Relaxed crystal structures

GdNi3 (R-3m), relaxed in PBE:
{"group": "R-3m", "cell": {"a": 4.986, "c": 24.502}, "sites": [["Gd", "3a", 0, 0, 0], ["Gd", "6c", 0, 0, 0.1388], ["Ni", "3b", 0, 0, 0.5], ["Ni", "6c", 0, 0, 0.3329], ["Ni", "18h", 0.1666, 0.8334, 0.2518]]}

LaPt3 (R-3m), relaxed in PBE:
{"group": "R-3m", "cell": {"a": 5.498, "c": 27.046}, "sites": [["La", "3a", 0, 0, 0], ["La", "6c", 0, 0, 0.1392], ["Pt", "3b", 0, 0, 0.5], ["Pt", "6c", 0, 0, 0.3326], ["Pt", "18h", 0.1653, 0.8347, 0.2493]]}

La3Pt7Al2 (R-3m), relaxed in PBE:
{"group": "R-3m", "cell": {"a": 5.608, "c": 25.69}, "sites": [["La", "3a", 0, 0, 0], ["La", "6c", 0, 0, 0.1417], ["Pt", "3b", 0, 0, 0.5], ["Al", "6c", 0, 0, 0.3321], ["Pt", "18h", 0.1677, 0.8323, 0.2561]]}

Ca3Pt7B2 (R-3m), relaxed in PBE:
{"group": "R-3m", "cell": {"a": 5.532, "c": 22.877}, "sites": [["Ca", "3a", 0, 0, 0], ["Ca", "6c", 0, 0, 0.1442], ["Pt", "3b", 0, 0, 0.5], ["B", "6c", 0, 0, 0.3317], ["Pt", "18h", 0.1677, 0.8323, 0.2677]]}

Y3Pt7Be2 (R-3m), relaxed in PBE:
{"group": "R-3m", "cell": {"a": 5.463, "c": 23.78}, "sites": [["Y", "3a", 0, 0, 0], ["Y", "6c", 0, 0, 0.141], ["Pt", "3b", 0, 0, 0.5], ["Be", "6c", 0, 0, 0.3338], ["Pt", "18h", 0.1661, 0.8339, 0.2608]]}

LaPt2Al (R-3m), relaxed in PBE:
{"group": "R-3m", "cell": {"a": 5.696, "c": 24.748}, "sites": [["La", "3a", 0, 0, 0], ["La", "6c", 0, 0, 0.1406], ["Al", "3b", 0, 0, 0.5], ["Al", "6c", 0, 0, 0.3328], ["Pt", "18h", 0.1669, 0.8331, 0.2525]]}

La2Pt3Al (R-3m), relaxed in PBE:
{"group": "R-3m", "cell": {"a": 5.738, "c": 12.789}, "sites": [["La", "6c", 0, 0, 0.3776], ["Al", "3a", 0, 0, 0], ["Pt", "9d", 0.5, 0, 0.5]]}

NdPt2Al (R-3m), relaxed in PBE:
{"group": "R-3m", "cell": {"a": 5.639, "c": 24.706}, "sites": [["Nd", "3a", 0, 0, 0], ["Nd", "6c", 0, 0, 0.1402], ["Al", "3b", 0, 0, 0.5], ["Al", "6c", 0, 0, 0.3333], ["Pt", "18h", 0.1662, 0.8338, 0.2519]]}

TbPt2Al (Pnma), relaxed in PBE:
{"group": "Pnma", "cell": {"a": 7.289, "b": 7.091, "c": 5.756}, "sites": [["Tb", "4c", 0.0256, 0.25, 0.1494], ["Pt", "8d", 0.1846, 0.0514, 0.585], ["Al", "4c", 0.3849, 0.25, 0.8541]]}

TmPt2Al (Fm-3m), relaxed in PBE:
{"group": "Fm-3m", "cell": {"a": 6.569}, "sites": [["Tm", "4a", 0, 0, 0], ["Al", "4b", 0.5, 0.5, 0.5], ["Pt", "8c", 0.25, 0.25, 0.25]]}
